Relaxed structures from a DFT study of the intrinsic stacking fault on (111) in a random zinc-blende Cd0.5Zn0.5Te alloy

They can include metastable forms and reference structures, such as a clean host or a free molecule. Learned potentials proposed many of the starting structures, and made any amorphous part.

The alloy (36 Cd, 72 Te and 36 Zn atoms), relaxed in r2SCAN:
144
Lattice="13.4346 -7.7565 0 0 15.5129 0 -2.2391 1.2927 21.9622" pbc="T T T"
Zn 2.355 -1.273 0.436
Cd 8.914 2.538 0.402
Cd 0.022 2.566 0.427
Zn 2.301 6.407 0.444
Cd 0.084 10.378 0.445
Cd 11.127 -1.365 0.518
Zn 6.719 -1.29 0.49
Zn 4.483 2.537 0.456
Zn 6.7 6.485 0.527
Cd 11.144 6.521 0.457
Cd 4.52 10.365 0.489
Zn 8.886 10.326 0.563
Te 2.357 -1.301 3.134
Te 4.478 2.397 3.124
Te 2.272 6.473 3.096
Te 6.762 -1.321 3.194
Te 9.008 2.372 3.223
Te -0.173 2.649 3.239
Te 6.836 6.488 3.181
Te 8.89 10.335 3.248
Te 11.057 -1.39 3.345
Te 11.045 6.521 3.279
Te 0.173 10.482 3.272
Te 4.521 10.511 3.303
Zn 6.749 -3.831 4.127
Zn 4.556 -0.099 4.069
Cd 2.235 3.836 4.077
Cd 6.739 3.802 4.111
Cd -0.029 7.776 4.095
Cd 4.533 7.814 4.128
Zn 2.341 11.749 4.143
Cd 0.011 15.491 4.125
Zn 11.072 -3.924 4.151
Zn 8.915 -0.082 4.19
Cd 11.192 3.857 4.199
Zn 8.913 7.82 4.181
Te 11.139 -4.003 6.805
Te 4.633 -0.085 6.752
Te 6.671 11.588 6.797
Te 2.359 11.79 6.801
Te 8.979 0.063 6.858
Te 6.803 3.772 6.945
Te 2.244 3.908 6.881
Te 8.886 7.734 6.861
Te 4.594 7.835 6.943
Te -0.1 7.878 6.914
Te -0.158 15.562 6.941
Te 11.068 3.825 7.012
Zn 4.575 -2.582 7.729
Cd 2.299 1.217 7.709
Zn 6.76 1.22 7.731
Zn 11.053 9.031 7.737
Cd 8.926 -2.588 7.846
Zn 11.146 1.301 7.832
Cd -0.079 5.203 7.827
Zn 8.907 5.184 7.756
Zn 6.759 9.103 7.773
Cd 2.256 9.151 7.83
Cd -0.02 12.906 7.838
Cd 4.546 5.178 7.858
Te 4.634 -2.657 10.422
Te 6.71 1.102 10.393
Te 8.875 5.169 10.4
Te 11.006 9.149 10.399
Te 2.205 1.236 10.516
Te 11.329 1.221 10.503
Te 6.71 9.234 10.454
Te 0.002 12.78 10.645
Te 8.985 -2.562 10.679
Te 4.356 5.251 10.657
Te -0.019 5.361 10.656
Te 2.286 9.099 10.662
Zn 8.894 -5.119 11.448
Zn 6.734 -1.349 11.443
Cd 4.51 2.543 11.446
Cd 8.968 2.511 11.353
Cd -0.082 2.634 11.362
Cd 11.146 6.505 11.403
Zn 4.501 10.385 11.428
Zn 11.165 -1.248 11.491
Zn 2.213 6.563 11.491
Cd 6.697 6.601 11.476
Zn 0.038 10.269 11.48
Cd 2.341 14.114 11.485
Te 6.683 -1.313 14.135
Te 11.056 -1.212 14.146
Te 2.374 6.536 14.135
Te 8.815 10.3 14.126
Te 0.116 10.419 14.136
Te 4.479 10.379 14.118
Te 8.953 2.473 14.178
Te -0.038 2.597 14.17
Te 11.05 6.57 14.223
Te 2.383 -1.37 14.306
Te 4.513 2.429 14.257
Te 6.734 6.603 14.303
Zn 8.851 -0.026 15.047
Zn 4.508 7.86 15.02
Zn 6.669 11.647 14.951
Cd 11.096 -3.865 15.14
Zn 4.535 -0.063 15.146
Cd 2.264 3.886 15.131
Cd 11.204 3.895 15.119
Cd 0.006 7.758 15.084
Zn 2.303 11.613 15.085
Cd 6.734 3.904 15.171
Zn 8.92 7.84 15.17
Cd 0.029 15.477 15.15
Te 6.671 11.637 17.602
Te 8.816 0.052 17.72
Te 4.466 7.752 17.672
Te 4.46 0.154 17.804
Te 9.108 7.734 17.839
Te 2.12 11.675 17.757
Te 11.25 3.991 17.945
Te -0.048 7.552 17.893
Te 11.282 -3.986 17.972
Te 0.064 0.018 17.973
Te 2.152 3.788 17.958
Te 6.861 3.858 17.985
Cd 8.92 -2.599 18.707
Cd 4.454 -2.527 18.726
Zn 6.683 1.295 18.715
Zn 9.036 5.213 18.749
Cd 6.746 9.046 18.713
Zn 0.024 13 18.74
Zn 2.255 1.281 18.829
Cd 11.146 1.28 18.775
Zn 0.008 5.07 18.843
Cd 4.477 5.159 18.8
Cd 2.2 9.026 18.77
Zn 11.28 8.988 18.804
Te 6.605 1.195 21.383
Te 8.957 5.178 21.401
Te 0.085 13.066 21.401
Te 8.808 -2.726 21.528
Te 2.305 1.294 21.52
Te 0.117 5.184 21.508
Te -2.099 16.706 21.472
Te 4.589 -2.508 21.568
Te 4.358 5.259 21.63
Te -2.151 8.941 21.601
Te 2.251 8.964 21.602
Te 6.551 9.136 21.55

The alloy (36 Cd, 72 Te and 36 Zn atoms), relaxed in r2SCAN:
144
Lattice="13.4346 -7.7565 0 0 15.5129 0 0 -2.5855 21.9608" pbc="T T T"
Cd 2.27 -1.304 0.39
Zn 6.749 -1.32 0.441
Zn 4.54 2.529 0.412
Zn 8.958 2.587 0.427
Cd 13.394 2.658 0.435
Cd 13.402 -5.253 0.479
Cd 11.085 -1.318 0.477
Cd 2.323 6.45 0.479
Cd 6.773 6.497 0.514
Zn 11.144 6.456 0.518
Zn 4.58 10.387 0.517
Zn 8.941 -5.178 0.556
Te 6.73 -1.459 3.114
Te 4.502 2.602 3.066
Te 9.09 2.601 3.105
Te 8.993 -5.207 3.241
Te 2.067 -1.221 3.207
Te 11.138 6.458 3.215
Te 4.588 10.346 3.196
Te 13.303 -5.269 3.317
Te 11.222 -1.493 3.278
Te 13.289 2.654 3.263
Te 2.414 6.584 3.302
Te 6.768 6.628 3.325
Zn 13.315 -7.797 4.134
Zn 6.795 -3.954 4.089
Cd 4.472 -0.033 4.052
Cd 8.961 -0.043 4.141
Cd 2.209 3.88 4.117
Cd 6.788 3.912 4.089
Zn 11.149 3.942 4.15
Zn 9.001 7.789 4.14
Cd 2.234 11.637 4.139
Zn 11.162 -3.967 4.192
Cd 0 7.748 4.191
Zn 4.583 7.862 4.162
Te 13.378 -7.883 6.791
Te 6.875 -3.954 6.769
Te 11.12 3.853 6.837
Te 8.917 7.704 6.807
Te 4.604 7.907 6.817
Te 11.227 -3.818 6.862
Te 4.478 0.031 6.86
Te 6.836 3.943 6.914
Te 2.143 3.987 6.93
Te 9.038 -0.099 6.966
Te 13.311 -0.05 7.01
Te 2.077 11.688 6.951
Cd 4.536 -2.652 7.71
Zn 9.008 -2.657 7.737
Zn 13.281 5.154 7.728
Zn 6.82 9.054 7.734
Cd 11.172 -6.468 7.849
Zn 13.39 -2.574 7.832
Cd 2.158 1.311 7.839
Zn 11.152 1.31 7.754
Zn 8.994 5.215 7.763
Cd 4.508 5.261 7.827
Cd 2.222 9.028 7.84
Cd 6.77 1.3 7.863
Te 8.955 -2.773 10.399
Te 11.119 1.298 10.398
Te 13.237 5.275 10.391
Te 8.942 5.354 10.442
Te 6.87 8.982 10.428
Te 4.442 -2.631 10.515
Te 0.135 5.101 10.503
Te 2.249 8.904 10.648
Te 11.225 -6.438 10.681
Te 6.583 1.369 10.659
Te 2.217 1.477 10.669
Te 4.523 5.221 10.661
Zn 8.973 -5.226 11.444
Cd 11.214 -1.36 11.353
Cd 2.148 -1.252 11.374
Cd 13.394 2.631 11.395
Zn 6.739 6.505 11.425
Zn 11.124 6.516 11.441
Zn 13.403 -5.123 11.497
Cd 6.751 -1.339 11.454
Zn 4.448 2.69 11.5
Cd 8.926 2.721 11.457
Zn 2.273 6.392 11.484
Cd 4.58 10.251 11.489
Te 8.923 -5.199 14.136
Te 4.614 2.664 14.144
Te 11.046 6.417 14.116
Te 2.346 6.54 14.141
Te 6.718 6.495 14.116
Te 13.293 -5.09 14.153
Te 11.21 -1.411 14.177
Te 2.203 -1.307 14.182
Te 13.303 2.693 14.214
Te 6.759 -1.458 14.265
Te 8.962 2.715 14.282
Te 4.621 10.285 14.311
Zn 6.753 3.98 15.041
Zn 4.541 7.748 15.046
Zn 8.904 7.763 14.959
Cd 13.335 -7.751 15.116
Zn 11.08 -3.907 15.054
Cd 4.505 0.007 15.109
Cd 8.989 0.019 15.149
Cd 2.244 3.878 15.098
Zn 11.152 3.944 15.123
Cd 0.007 7.789 15.143
Zn 6.788 -3.949 15.17
Cd 2.264 11.586 15.217
Te 8.902 7.756 17.612
Te 11.031 -3.826 17.726
Te 6.725 3.877 17.698
Te 4.357 7.821 17.709
Te 6.722 -3.738 17.833
Te 11.329 3.832 17.783
Te 0.078 -0.122 17.947
Te 4.394 -0.088 17.934
Te 2.191 3.666 17.909
Te 9.118 -0.023 17.962
Te 0.032 7.899 17.974
Te 2.285 11.633 18.047
Cd 11.164 -6.484 18.693
Cd 13.37 -2.588 18.723
Cd 4.438 5.185 18.708
Cd 9.024 5.168 18.731
Zn 4.507 -2.592 18.804
Zn 8.925 -2.552 18.77
Zn 2.236 1.163 18.827
Cd 6.734 1.259 18.776
Zn 11.241 1.357 18.795
Zn 2.276 9.076 18.791
Cd 6.678 9.084 18.754
Zn 0.017 12.855 18.777
Te 13.305 5.031 21.434
Te 11.06 -6.549 21.515
Te 4.62 -2.57 21.479
Te 13.407 -2.617 21.538
Te 8.837 -2.515 21.457
Te 2.345 1.178 21.489
Te 11.055 1.395 21.467
Te 4.548 5.332 21.522
Te 2.402 8.951 21.458
Te 6.732 1.227 21.607
Te 9.069 5.263 21.57
Te 6.771 9.049 21.605

The alloy (36 Cd, 72 Te and 36 Zn atoms), relaxed in r2SCAN:
144
Lattice="13.4346 -7.7565 0 0 15.5129 0 2.2391 1.2927 21.9608" pbc="T T T"
Zn 9.003 2.539 0.431
Cd 4.491 2.562 0.433
Cd 13.376 2.581 0.426
Cd 2.2 14.252 0.405
Zn 13.382 -5.197 0.511
Zn 6.836 -1.256 0.469
Zn 11.159 -1.293 0.545
Cd 2.203 6.372 0.506
Zn 6.799 6.434 0.484
Zn 11.184 6.473 0.455
Cd 4.565 10.358 0.494
Cd 9.004 10.355 0.492
Te 8.987 2.399 3.106
Te 6.759 6.493 3.126
Te 11.321 6.485 3.124
Te 13.377 -5.181 3.211
Te 6.839 -1.288 3.16
Te 11.229 -1.327 3.232
Te 13.484 2.393 3.239
Te 4.306 2.652 3.243
Te 2.092 14.28 3.237
Te 2.11 6.361 3.34
Te 4.649 10.481 3.309
Te 9.004 10.507 3.308
Cd 6.732 3.833 4.048
Zn 11.236 -3.847 4.128
Zn 9.036 -0.086 4.092
Cd 4.478 -0.02 4.123
Cd 11.218 3.824 4.124
Cd 4.445 7.773 4.121
Cd 9.04 7.812 4.129
Zn 13.393 7.818 4.145
Zn 13.4 -0.077 4.176
Zn 2.113 3.83 4.151
Cd 2.235 11.635 4.208
Zn 6.828 11.751 4.151
Te 11.155 -3.929 6.799
Te 9.111 -0.08 6.769
Te 2.18 3.752 6.802
Te 13.364 7.733 6.834
Te 6.845 11.789 6.809
Te 4.316 0.047 6.939
Te 13.463 0.068 6.85
Te 6.724 3.902 6.86
Te 9.079 7.829 6.943
Te 4.383 7.874 6.934
Te 11.281 3.778 6.952
Te 2.116 11.589 7.019
Zn 9.058 -2.583 7.735
Cd 6.77 1.219 7.711
Zn 11.244 1.222 7.732
Zn 2.091 1.272 7.73
Cd 13.406 -2.582 7.843
Cd 4.405 5.191 7.827
Zn 13.388 5.193 7.752
Zn 2.19 9.061 7.83
Cd 6.745 9.149 7.838
Zn 11.242 9.099 7.769
Cd 4.467 12.908 7.845
Cd 9.015 5.174 7.859
Te 9.103 -2.656 10.43
Te 11.185 1.101 10.395
Te 2.045 1.394 10.393
Te 13.352 5.176 10.397
Te 11.18 9.23 10.448
Te 6.681 1.234 10.517
Te 2.37 8.982 10.498
Te 13.461 -2.562 10.676
Te 8.824 5.251 10.656
Te 4.456 5.354 10.657
Te 6.764 9.1 10.672
Te 4.487 12.782 10.652
Cd 13.443 2.516 11.341
Zn 13.36 -5.122 11.436
Zn 11.209 -1.355 11.441
Cd 8.984 2.545 11.445
Cd 4.394 2.626 11.368
Zn 8.981 10.387 11.439
Cd 2.194 14.263 11.395
Cd 6.818 -1.391 11.513
Zn 2.208 6.513 11.482
Zn 6.683 6.563 11.497
Cd 11.167 6.597 11.472
Zn 4.511 10.27 11.484
Te 13.277 -5.228 14.11
Te 11.158 -1.326 14.132
Te 6.849 6.54 14.142
Te 2.102 6.555 14.135
Te 4.584 10.422 14.139
Te 8.964 10.384 14.133
Te 13.435 2.469 14.165
Te 4.456 2.584 14.177
Te 2.106 14.328 14.215
Te 6.86 -1.353 14.336
Te 8.991 2.44 14.257
Te 11.206 6.593 14.298
Zn 11.158 -3.87 14.994
Zn 13.316 -0.032 15.024
Zn 8.986 7.86 15.023
Cd 2.131 3.886 15.06
Cd 4.485 7.764 15.1
Zn 13.399 7.821 15.146
Zn 6.776 11.615 15.072
Cd 2.234 11.659 15.125
Cd 4.497 -0.034 15.209
Zn 9.034 -0.048 15.15
Cd 6.745 3.895 15.153
Cd 11.224 3.893 15.169
Te 11.18 -3.877 17.656
Te 13.264 0.041 17.693
Te 8.944 7.752 17.674
Te 6.577 11.67 17.738
Te 8.977 0.186 17.807
Te 13.58 7.707 17.812
Te 2.288 3.757 17.884
Te 4.419 7.549 17.912
Te 4.504 0.017 18.038
Te 6.62 3.802 17.981
Te 11.353 3.845 17.986
Te 2.25 11.752 17.951
Cd 8.911 -2.512 18.651
Cd 2.149 9.027 18.72
Cd 11.241 9.014 18.719
Zn 4.474 12.967 18.741
Cd 13.443 -2.573 18.756
Zn 2.253 1.263 18.802
Zn 6.745 1.273 18.797
Zn 11.201 1.309 18.798
Zn 4.411 5.038 18.795
Cd 8.978 5.153 18.791
Zn 13.481 5.221 18.811
Cd 6.677 9.028 18.769
Te 4.495 12.886 21.395
Te 15.521 -6.395 21.472
Te 9.029 -2.437 21.479
Te 6.878 1.198 21.462
Te 15.541 1.199 21.54
Te 11.253 1.291 21.499
Te 4.347 5.025 21.452
Te 13.33 5.263 21.487
Te 13.542 -2.498 21.589
Te 9.087 5.206 21.62
Te 6.834 8.944 21.592
Te 11.208 8.969 21.56

The alloy (36 Cd, 72 Te and 36 Zn atoms), relaxed in r2SCAN:
144
Lattice="13.4346 -7.7565 0 0 15.5129 0 0 -2.5855 21.9634" pbc="T T T"
Cd 13.389 -2.669 0.421
Zn 4.574 -2.578 0.441
Cd 2.269 1.264 0.4
Zn 6.754 1.264 0.399
Cd 11.086 1.34 0.438
Cd 13.432 5.214 0.432
Zn 11.15 -6.478 0.523
Zn 8.907 -2.615 0.48
Zn 4.551 5.147 0.48
Zn 8.985 5.187 0.48
Cd 2.311 9.044 0.474
Cd 6.772 9.042 0.515
Te 4.634 -2.726 3.116
Te 6.731 1.294 3.058
Te 4.47 5.291 3.146
Te 11.17 -6.469 3.223
Te 8.961 -2.734 3.16
Te 13.252 -2.659 3.235
Te 2.082 1.195 3.225
Te 9.102 5.283 3.154
Te 11.178 1.483 3.261
Te 13.33 5.229 3.267
Te 2.361 8.961 3.297
Te 6.781 9.009 3.334
Cd 4.467 -0.065 4.049
Zn 13.327 -7.771 4.125
Zn 6.796 -3.961 4.115
Zn 11.135 -3.952 4.133
Cd 8.968 -0.064 4.136
Cd 2.204 3.881 4.111
Cd 6.784 3.942 4.061
Zn 4.572 7.767 4.148
Zn 9.002 7.763 4.124
Cd 2.238 11.654 4.137
Cd 13.396 -0.008 4.177
Zn 11.173 3.97 4.192
Te 13.38 -7.86 6.791
Te 6.87 -3.965 6.798
Te 11.216 -3.814 6.822
Te 8.908 7.682 6.799
Te 4.607 7.86 6.812
Te 4.476 0.021 6.863
Te 6.848 3.946 6.894
Te 11.136 3.859 6.874
Te 2.143 4.001 6.926
Te 9.049 -0.12 6.965
Te 13.306 -0.053 7.001
Te 2.073 11.701 6.954
Cd 4.532 -2.655 7.735
Zn 13.29 5.179 7.748
Zn 6.812 9.033 7.735
Cd 11.155 -6.46 7.828
Zn 9.008 -2.671 7.753
Zn 13.377 -2.577 7.82
Cd 2.165 1.324 7.835
Cd 6.779 1.296 7.831
Zn 11.154 1.304 7.762
Zn 8.997 5.207 7.784
Cd 2.231 9.024 7.804
Cd 4.519 5.231 7.853
Te 8.96 -2.778 10.411
Te 11.121 1.29 10.405
Te 13.246 5.284 10.407
Te 6.866 8.973 10.431
Te 4.44 -2.638 10.537
Te 0.128 5.101 10.491
Te 8.941 5.348 10.458
Te 6.588 1.372 10.633
Te 2.251 8.902 10.619
Te 11.217 -6.439 10.662
Te 2.219 1.478 10.664
Te 4.527 5.212 10.678
Zn 8.969 -5.234 11.447
Cd 11.215 -1.364 11.372
Cd 6.753 -1.329 11.442
Cd 2.156 -1.243 11.395
Cd 13.402 2.629 11.383
Zn 6.739 6.504 11.441
Zn 11.124 6.521 11.44
Zn 13.397 -5.124 11.477
Zn 4.453 2.676 11.501
Cd 8.929 2.71 11.465
Zn 2.271 6.395 11.465
Cd 4.574 10.237 11.5
Te 8.92 -5.199 14.138
Te 13.286 -5.08 14.13
Te 4.62 2.656 14.143
Te 11.051 6.428 14.116
Te 6.717 6.5 14.133
Te 2.347 6.553 14.122
Te 11.206 -1.402 14.197
Te 2.21 -1.284 14.204
Te 13.309 2.7 14.203
Te 6.756 -1.444 14.254
Te 8.973 2.71 14.289
Te 4.612 10.282 14.322
Zn 6.76 3.975 15.027
Zn 8.908 7.764 14.971
Cd 13.333 -7.728 15.117
Zn 6.782 -3.935 15.146
Zn 11.079 -3.906 15.052
Cd 2.242 3.887 15.054
Zn 11.163 3.955 15.118
Zn 4.532 7.744 15.071
Cd 0.015 7.798 15.139
Cd 4.516 0.012 15.154
Cd 8.978 0.016 15.181
Cd 2.259 11.601 15.216
Te 8.915 7.746 17.626
Te 11.038 -3.84 17.726
Te 6.729 3.86 17.68
Te 4.334 7.808 17.741
Te 6.713 -3.719 17.804
Te 11.349 3.845 17.775
Te 0.087 -0.072 17.948
Te 2.177 3.688 17.861
Te 4.412 -0.082 17.982
Te 9.101 -0.042 17.997
Te 0.044 7.908 17.968
Te 2.266 11.664 18.048
Cd 11.163 -6.483 18.737
Cd 13.368 -2.576 18.712
Zn 11.242 1.353 18.748
Cd 4.439 5.149 18.694
Cd 9.022 5.143 18.715
Cd 6.673 9.104 18.683
Zn 4.498 -2.605 18.815
Zn 8.931 -2.593 18.774
Zn 2.258 1.211 18.817
Cd 6.743 1.278 18.84
Zn 2.263 9.119 18.807
Zn 0.013 12.916 18.778
Te 11.098 1.387 21.398
Te 13.305 5.281 21.428
Te 6.733 -6.405 21.519
Te 4.611 -2.651 21.482
Te 8.857 -2.701 21.453
Te 13.401 -2.576 21.523
Te 2.377 1.351 21.467
Te 4.553 5.03 21.504
Te 2.387 9.128 21.471
Te 11.018 -6.561 21.562
Te 9.06 5.102 21.55
Te 6.771 1.284 21.674

The alloy (36 Cd, 72 Te and 36 Zn atoms), relaxed in r2SCAN:
144
Lattice="13.4346 -7.7565 0 0 15.5129 0 2.2391 1.2927 21.9638" pbc="T T T"
Zn 4.571 -2.567 0.437
Zn 6.775 1.229 0.442
Cd 2.266 1.281 0.424
Zn 8.96 5.164 0.438
Cd 13.461 5.226 0.423
Cd 2.263 9.036 0.415
Cd 13.408 -2.653 0.544
Zn 8.918 -2.583 0.489
Cd 11.106 1.286 0.452
Zn 4.499 5.082 0.47
Cd 6.775 9.061 0.501
Zn 11.19 9.054 0.465
Te 6.881 1.142 3.119
Te 4.31 5.072 3.131
Te 8.979 5.192 3.09
Te 11.338 9.16 3.141
Te 4.597 12.846 3.113
Te 9.008 -2.614 3.175
Te 2.042 8.998 3.229
Te 11.197 1.14 3.283
Te 2.134 1.35 3.259
Te 13.443 5.354 3.251
Te 6.709 9.179 3.313
Te 13.406 -2.59 3.381
Cd 6.69 3.822 4.013
Zn 11.189 -3.874 4.114
Zn 9.02 -0.119 4.124
Cd 4.473 -0.013 4.089
Zn 2.161 3.852 4.144
Cd 4.401 7.737 4.109
Cd 9.05 7.826 4.114
Zn 6.802 11.712 4.098
Zn 13.387 -0.052 4.203
Cd 11.222 3.837 4.156
Zn 13.414 7.845 4.179
Cd 2.249 11.648 4.165
Te 11.114 -3.954 6.793
Te 9.104 -0.101 6.803
Te 2.205 3.77 6.805
Te 6.709 3.898 6.835
Te 6.835 11.778 6.772
Te 4.309 0.054 6.912
Te 13.467 0.073 6.875
Te 13.371 7.742 6.866
Te 9.088 7.823 6.936
Te 4.373 7.868 6.928
Te 11.294 3.768 6.983
Te 2.123 11.589 6.987
Cd 6.759 1.22 7.71
Zn 2.102 1.29 7.737
Zn 9.033 -2.603 7.753
Cd 13.386 -2.601 7.81
Zn 11.24 1.21 7.756
Cd 9.007 5.162 7.836
Zn 13.404 5.192 7.762
Zn 2.196 9.071 7.839
Cd 6.745 9.142 7.816
Zn 11.238 9.09 7.795
Cd 4.47 12.912 7.817
Cd 4.419 5.199 7.856
Te 9.1 -2.666 10.44
Te 11.191 1.1 10.415
Te 2.054 1.402 10.399
Te 13.367 5.172 10.405
Te 6.676 1.241 10.517
Te 2.372 8.991 10.504
Te 11.184 9.228 10.467
Te 8.825 5.247 10.638
Te 4.491 12.787 10.625
Te 13.456 -2.565 10.652
Te 4.463 5.36 10.676
Te 6.765 9.1 10.656
Zn 13.368 -5.115 11.443
Zn 11.21 -1.36 11.442
Cd 8.983 2.547 11.446
Cd 13.448 2.518 11.368
Cd 4.396 2.632 11.388
Zn 8.976 10.377 11.447
Cd 2.207 14.268 11.392
Cd 6.814 -1.388 11.501
Zn 2.198 6.513 11.467
Zn 6.698 6.568 11.496
Cd 11.169 6.586 11.465
Zn 4.519 10.279 11.472
Te 13.287 -5.216 14.119
Te 11.153 -1.328 14.133
Te 6.863 6.536 14.139
Te 2.089 6.556 14.12
Te 4.588 10.434 14.127
Te 8.958 10.372 14.141
Te 13.44 2.476 14.193
Te 4.447 2.591 14.196
Te 2.112 14.334 14.211
Te 6.852 -1.361 14.324
Te 8.993 2.433 14.256
Te 11.208 6.587 14.293
Zn 11.15 -3.874 14.981
Zn 13.312 -0.032 15.033
Cd 4.484 7.764 15.042
Zn 8.997 7.85 15.045
Zn 9.018 -0.059 15.144
Cd 2.132 3.907 15.1
Cd 6.75 3.89 15.146
Zn 13.399 7.825 15.132
Zn 6.777 11.615 15.082
Cd 2.25 11.673 15.139
Cd 4.503 -0.034 15.21
Cd 11.217 3.895 15.186
Te 11.165 -3.882 17.639
Te 13.266 0.038 17.702
Te 8.971 7.737 17.701
Te 8.947 0.166 17.801
Te 4.432 7.57 17.848
Te 13.59 7.713 17.792
Te 6.588 11.675 17.753
Te 2.312 3.807 17.927
Te 4.519 0.029 18.039
Te 6.638 3.799 17.974
Te 11.344 3.847 18.003
Te 2.29 11.783 17.969
Cd 8.921 -2.52 18.688
Cd 2.17 9.043 18.664
Cd 6.684 9.02 18.741
Cd 11.266 9.026 18.726
Cd 13.41 -2.585 18.757
Zn 2.266 1.28 18.753
Zn 6.738 1.285 18.826
Zn 11.168 1.295 18.753
Zn 4.473 5.089 18.79
Cd 8.97 5.144 18.844
Zn 13.494 5.219 18.782
Zn 4.514 12.996 18.792
Te 15.57 -6.354 21.398
Te 11.1 1.181 21.426
Te 4.568 5.223 21.435
Te 13.354 5.235 21.441
Te 8.984 -2.502 21.523
Te 6.847 1.241 21.5
Te 2.193 9.014 21.47
Te 4.639 13.003 21.451
Te 13.283 -2.644 21.584
Te 6.785 8.884 21.558
Te 11.309 8.983 21.562
Te 8.982 5.123 21.679

The alloy (36 Cd, 72 Te and 36 Zn atoms), relaxed in r2SCAN:
144
Lattice="13.4346 -7.7565 0 0 15.5129 0 -2.2391 1.2927 21.957" pbc="T T T"
Cd 2.305 1.255 0.431
Cd 11.067 1.313 0.386
Cd 0.042 12.95 0.43
Cd 13.382 -2.673 0.458
Zn 4.555 -2.552 0.468
Zn 8.889 -2.578 0.529
Zn 6.751 1.22 0.454
Zn 4.546 5.104 0.45
Zn 8.949 5.197 0.479
Zn 11.116 9.045 0.474
Cd 2.302 9.079 0.466
Cd 6.785 9.051 0.498
Te 6.735 1.12 3.141
Te 4.479 5.178 3.1
Te 8.966 5.349 3.145
Te 8.923 -2.577 3.225
Te 10.993 1.237 3.205
Te 11.095 9.099 3.152
Te 4.541 12.888 3.162
Te 2.404 1.135 3.259
Te -0.156 5.068 3.276
Te 2.239 9.184 3.287
Te 6.861 9.163 3.311
Te 0.126 12.828 3.257
Zn 11.074 -3.917 4.099
Zn 6.737 -3.827 4.121
Zn 4.588 -0.132 4.108
Zn 8.901 -0.065 4.144
Cd 2.23 3.816 4.11
Cd 6.758 3.811 4.08
Cd -0.073 7.772 4.117
Cd 4.542 7.803 4.145
Zn 2.358 11.694 4.139
Cd -0.041 15.509 4.124
Cd 11.159 3.878 4.165
Zn 8.979 7.821 4.164
Te 11.129 -4.002 6.771
Te 4.653 -0.101 6.789
Te 8.99 0.063 6.826
Te 6.655 11.579 6.797
Te 2.382 11.772 6.803
Te 6.825 3.757 6.924
Te 2.239 3.904 6.914
Te 8.913 7.721 6.854
Te -0.105 7.88 6.935
Te -0.178 15.578 6.942
Te 11.072 3.827 6.987
Te 4.607 7.817 6.963
Cd 2.299 1.204 7.707
Zn 6.781 1.212 7.739
Zn 4.579 -2.593 7.766
Cd 8.918 -2.587 7.822
Zn 11.141 1.308 7.828
Cd -0.098 5.197 7.833
Zn 8.919 5.178 7.757
Zn 11.047 9.048 7.755
Cd 2.268 9.137 7.843
Zn 6.776 9.092 7.766
Cd -0.008 12.906 7.8
Cd 4.567 5.153 7.856
Te 11.007 -6.349 10.41
Te 4.627 -2.659 10.449
Te 6.721 1.105 10.4
Te 8.878 5.169 10.398
Te 6.714 9.233 10.45
Te 2.201 1.233 10.518
Te 11.322 1.229 10.498
Te 0.008 12.779 10.614
Te 8.983 -2.559 10.658
Te 4.358 5.246 10.653
Te -0.025 5.359 10.662
Te 2.285 9.098 10.673
Zn 8.888 -5.109 11.448
Zn 6.738 -1.35 11.44
Cd 4.509 2.54 11.441
Cd 8.972 2.519 11.371
Cd -0.076 2.635 11.385
Cd 11.159 6.506 11.379
Zn 4.506 10.376 11.439
Zn 11.158 -1.242 11.48
Zn 2.214 6.559 11.487
Cd 6.696 6.6 11.47
Zn 0.031 10.276 11.473
Cd 2.327 14.117 11.5
Te 6.686 -1.32 14.13
Te 11.049 -1.203 14.133
Te 2.379 6.534 14.132
Te 8.812 10.306 14.123
Te 0.107 10.432 14.129
Te 4.483 10.371 14.131
Te 8.967 2.476 14.195
Te -0.029 2.596 14.195
Te 11.07 6.574 14.2
Te 2.369 -1.358 14.32
Te 4.519 2.432 14.252
Te 6.738 6.593 14.296
Zn 8.842 -0.028 15.049
Zn 4.515 7.847 15.031
Zn 6.669 11.646 14.973
Cd 11.094 -3.853 15.123
Zn 4.542 -0.063 15.129
Cd 2.277 3.891 15.145
Cd 11.207 3.918 15.147
Cd 0.007 7.764 15.057
Zn 8.933 7.832 15.127
Zn 2.301 11.616 15.068
Cd 6.742 3.897 15.178
Cd 0.018 15.484 15.206
Te 6.666 11.639 17.629
Te 8.798 0.047 17.721
Te 4.472 7.727 17.684
Te 2.108 11.681 17.738
Te 4.468 0.157 17.782
Te 9.12 7.725 17.788
Te -0.058 7.567 17.865
Te 11.264 -3.948 17.957
Te 0.024 0.041 18.036
Te 2.163 3.801 17.972
Te 6.869 3.843 17.995
Te 11.237 4.034 17.976
Cd 8.911 -2.587 18.749
Cd 4.429 -2.516 18.709
Zn 6.678 1.289 18.745
Cd 11.133 1.302 18.71
Cd 2.197 9.031 18.725
Cd 6.773 9.021 18.67
Zn 11.214 -6.47 18.809
Zn 2.262 1.277 18.793
Zn 0.002 5.085 18.813
Cd 4.502 5.138 18.843
Zn 9.005 5.238 18.778
Zn 0.036 13.004 18.767
Te 6.594 1.171 21.417
Te 8.859 5.272 21.435
Te 0.176 13.015 21.422
Te 11.079 -6.351 21.465
Te 4.484 -2.502 21.547
Te 2.382 1.224 21.458
Te 11.171 1.294 21.522
Te 0.115 5.213 21.459
Te 2.307 8.901 21.539
Te 6.806 8.973 21.501
Te 8.756 -2.654 21.574
Te 4.53 5.114 21.679
